Relaxed structures: YAgPd6O8

One point defect at a time was put into YAgPd6O8: O vacancy; Pd vacancy; O interstitial. The perfect cell has 32 atoms. Its lattice was held, and the atoms relaxed.

YAgPd6O8 (Pm-3), relaxed in r2SCAN+rVV10:
{"group": "Pm-3", "cell": {"a": 5.754}, "sites": [["Ag", "1a", 0, 0, 0], ["O", "8i", 0.2612, 0.2612, 0.2612], ["Pd", "6f", 0, 0.5, 0.2489], ["Y", "1b", 0.5, 0.5, 0.5]]}

A neutral O vacancy in YAgPd6O8 (Pm-3), 32-atom cell, relaxed in r2SCAN:
{"group": "R3", "cell": {"a": 8.168, "c": 20.007}, "sites": [["Ag", "3a", 0, 0, 0.4999], ["Ag", "3a", 0, 0, 0.9865], ["O", "3a", 0, 0, 0.131], ["O", "3a", 0, 0, 0.3718], ["O", "3a", 0, 0, 0.6281], ["O", "9b", 0.0103, 0.5035, 0.3763], ["O", "9b", 0.0157, 0.5096, 0.8767], ["O", "9b", 0.1754, 0.8243, 0.958], ["O", "9b", 0.18, 0.8151, 0.4577], ["Pd", "9b", 0.0001, 0.2504, 0.3772], ["Pd", "9b", 0.0019, 0.2304, 0.8774], ["Pd", "9b", 0.0027, 0.7492, 0.6237], ["Pd", "9b", 0.087, 0.6726, 0.793], ["Y", "3a", 0, 0, 0.2493], ["Y", "3a", 0, 0, 0.7439]]}

A neutral O vacancy in YAgPd6O8 (Pm-3), 32-atom cell, relaxed in PBEsol:
{"group": "R3", "cell": {"a": 8.115, "c": 19.878}, "sites": [["Ag", "3a", 0, 0, 0.4999], ["Ag", "3a", 0, 0, 0.983], ["O", "3a", 0, 0, 0.1311], ["O", "3a", 0, 0, 0.3721], ["O", "3a", 0, 0, 0.6286], ["O", "9b", 0.0088, 0.5032, 0.3765], ["O", "9b", 0.014, 0.5077, 0.8767], ["O", "9b", 0.1758, 0.8241, 0.958], ["O", "9b", 0.1796, 0.8162, 0.4578], ["Pd", "9b", 0, 0.2504, 0.3772], ["Pd", "9b", 0.002, 0.2311, 0.8772], ["Pd", "9b", 0.0024, 0.7493, 0.6241], ["Pd", "9b", 0.0865, 0.6717, 0.793], ["Y", "3a", 0, 0, 0.2492], ["Y", "3a", 0, 0, 0.7449]]}

A neutral O vacancy in YAgPd6O8 (Pm-3), 32-atom cell, relaxed in r2SCAN+rVV10:
{"group": "R3", "cell": {"a": 8.137, "c": 19.932}, "sites": [["Ag", "3a", 0, 0, 0.4998], ["Ag", "3a", 0, 0, 0.9879], ["O", "3a", 0, 0, 0.1305], ["O", "3a", 0, 0, 0.3717], ["O", "3a", 0, 0, 0.6281], ["O", "9b", 0.0098, 0.5036, 0.3763], ["O", "9b", 0.015, 0.5076, 0.8766], ["O", "9b", 0.1748, 0.8241, 0.9579], ["O", "9b", 0.1796, 0.8156, 0.4577], ["Pd", "9b", 0.0019, 0.2289, 0.8774], ["Pd", "9b", 0.0022, 0.7493, 0.6237], ["Pd", "9b", 0.0831, 0.4161, 0.0438], ["Pd", "9b", 0.0865, 0.6716, 0.7929], ["Y", "3a", 0, 0, 0.2492], ["Y", "3a", 0, 0, 0.7443]]}

A neutral Pd vacancy in YAgPd6O8 (Pm-3), 32-atom cell, relaxed in r2SCAN:
{"group": "Fmm2", "cell": {"a": 11.551, "b": 11.551, "c": 11.551}, "sites": [["Ag", "8d", 0.2326, 0, 0.2405], ["O", "16e", 0.1178, 0.132, 0.3804], ["O", "16e", 0.1186, 0.13, 0.6192], ["O", "16e", 0.119, 0.1301, 0.8824], ["O", "16e", 0.1255, 0.1365, 0.1199], ["Pd", "4a", 0, 0, 0.3719], ["Pd", "4a", 0, 0, 0.6254], ["Pd", "4a", 0, 0, 0.8767], ["Pd", "16e", 0.1281, 0.2481, 0.7492], ["Pd", "16e", 0.2489, 0.1272, 0.5007], ["Y", "8c", 0, 0.2413, 0.006]]}

A neutral Pd vacancy in YAgPd6O8 (Pm-3), 32-atom cell, relaxed in PBEsol:
{"group": "Fmm2", "cell": {"a": 11.477, "b": 11.477, "c": 11.477}, "sites": [["Ag", "8d", 0.2308, 0, 0.2394], ["O", "16e", 0.1177, 0.132, 0.3809], ["O", "16e", 0.1188, 0.13, 0.6194], ["O", "16e", 0.1191, 0.1298, 0.8819], ["O", "16e", 0.1252, 0.1355, 0.1203], ["Pd", "4a", 0, 0, 0.3734], ["Pd", "4a", 0, 0, 0.6254], ["Pd", "4a", 0, 0, 0.8753], ["Pd", "16e", 0.128, 0.2482, 0.7493], ["Pd", "16e", 0.249, 0.1271, 0.5006], ["Y", "8c", 0, 0.2413, 0.0062]]}

A neutral Pd vacancy in YAgPd6O8 (Pm-3), 32-atom cell, relaxed in r2SCAN+rVV10:
{"group": "Fmm2", "cell": {"a": 11.508, "b": 11.508, "c": 11.508}, "sites": [["Ag", "8d", 0.2342, 0, 0.2416], ["O", "16e", 0.1178, 0.132, 0.3805], ["O", "16e", 0.1187, 0.1302, 0.6192], ["O", "16e", 0.1193, 0.1298, 0.8819], ["O", "16e", 0.1251, 0.1352, 0.1202], ["Pd", "4a", 0, 0, 0.3715], ["Pd", "4a", 0, 0, 0.6254], ["Pd", "4a", 0, 0, 0.8764], ["Pd", "16e", 0.1281, 0.2485, 0.7491], ["Pd", "16e", 0.249, 0.1268, 0.5007], ["Y", "8c", 0, 0.241, 0.006]]}

A neutral O interstitial in YAgPd6O8 (Pm-3), 32-atom cell, relaxed in r2SCAN:
33
Lattice="-5.7756 0 -5.7756 5.7756 0 -5.7756 0 -5.7756 5.7756" pbc="T T T"
Pd 1.417 -0.044 -8.766
O 1.539 -1.553 -7.386
O -1.433 -1.401 -7.365
Pd 0.015 -2.888 -7.295
Pd -2.855 -1.086 -5.855
Pd 2.902 -1.506 -5.838
O -1.471 -4.298 -4.357
Pd 0.024 -2.888 -4.419
O -4.266 -1.469 -4.364
O -1.471 -1.477 -4.357
O 1.542 -4.241 -4.309
O 1.542 -1.534 -4.309
O 4.252 -1.547 -4.304
Y -2.877 -2.888 -3.054
Pd -1.408 -5.759 -2.978
Pd -1.408 -0.017 -2.978
Y 2.862 -2.888 -2.763
O 1.406 -4.465 -1.593
O 4.343 -4.375 -1.589
O -4.236 -4.222 -1.611
O -1.514 -4.234 -1.61
O -1.514 -1.542 -1.61
O 1.406 -1.311 -1.593
Pd 0.011 -2.888 -1.528
O 2.606 -2.888 -0.472
Pd 2.921 -4.689 -0.08
Pd -2.874 -4.27 -0.063
Ag 0.008 -5.773 -0.049
Ag 0.008 -0.002 -0.049
Pd 0.008 -2.888 1.349
O 1.509 -4.306 1.412
O -1.524 -4.229 1.471
Pd 1.417 -5.732 2.786

A neutral O interstitial in YAgPd6O8 (Pm-3), 32-atom cell, relaxed in PBEsol:
33
Lattice="-5.7383 0 -5.7383 5.7383 0 -5.7383 0 -5.7383 5.7383" pbc="T T T"
Pd 1.411 -0.05 -8.712
O 1.531 -1.543 -7.337
O -1.424 -1.401 -7.319
Pd 0.014 -2.869 -7.247
Pd 2.888 -1.494 -5.802
Pd -2.831 -1.087 -5.819
Ag 0.004 0 -5.777
Pd 0.028 -2.869 -4.391
O -1.453 -4.267 -4.328
O 1.533 -4.218 -4.283
O -4.233 -1.464 -4.337
O -1.453 -1.471 -4.328
O 1.533 -1.52 -4.283
O 4.227 -1.54 -4.275
Pd -1.397 -5.724 -2.959
Y -2.85 -2.869 -3.019
Pd -1.397 -0.015 -2.959
Y 2.837 -2.869 -2.762
O 1.38 -4.459 -1.572
O 4.314 -4.337 -1.581
O -4.207 -4.195 -1.599
O -1.496 -4.21 -1.598
O -1.496 -1.529 -1.598
O 1.38 -1.279 -1.572
Pd 0.022 -2.869 -1.515
O 2.528 -2.869 -0.495
Pd 2.907 -4.651 -0.08
Pd -2.85 -4.244 -0.064
Ag 0.004 0 -0.039
Pd 0.014 -2.869 1.341
O 1.505 -4.274 1.402
O -1.512 -4.198 1.464
Pd 1.411 -5.688 2.765

A neutral O interstitial in YAgPd6O8 (Pm-3), 32-atom cell, relaxed in r2SCAN+rVV10:
33
Lattice="-5.7538 0 -5.7538 5.7538 0 -5.7538 0 -5.7538 5.7538" pbc="T T T"
Pd 1.411 -0.043 -8.732
O 1.532 -1.547 -7.358
Pd 0.013 -2.877 -7.266
O -1.426 -1.393 -7.334
Pd 2.89 -1.505 -5.817
Pd -2.845 -1.073 -5.834
Pd 0.022 -2.877 -4.406
O -4.253 -1.46 -4.352
O -1.465 -4.285 -4.345
O 1.534 -4.225 -4.293
O -1.465 -1.469 -4.345
O 1.534 -1.529 -4.293
O 4.236 -1.541 -4.288
Pd -1.402 -5.737 -2.967
Y -2.866 -2.877 -3.049
Pd -1.402 -0.017 -2.967
Y 2.851 -2.877 -2.749
O 1.401 -4.449 -1.581
O 4.328 -4.361 -1.58
O -4.222 -4.207 -1.604
O -1.506 -4.217 -1.604
O -1.506 -1.537 -1.604
O 1.401 -1.305 -1.581
Pd 0.014 -2.877 -1.519
O 2.605 -2.877 -0.46
Pd 2.909 -4.681 -0.081
Pd -2.863 -4.249 -0.064
Ag 0.007 -5.752 -0.048
Ag 0.007 -0.002 -0.048
Pd 0.009 -2.877 1.341
O 1.501 -4.293 1.402
O -1.518 -4.212 1.466
Pd 1.411 -5.711 2.775
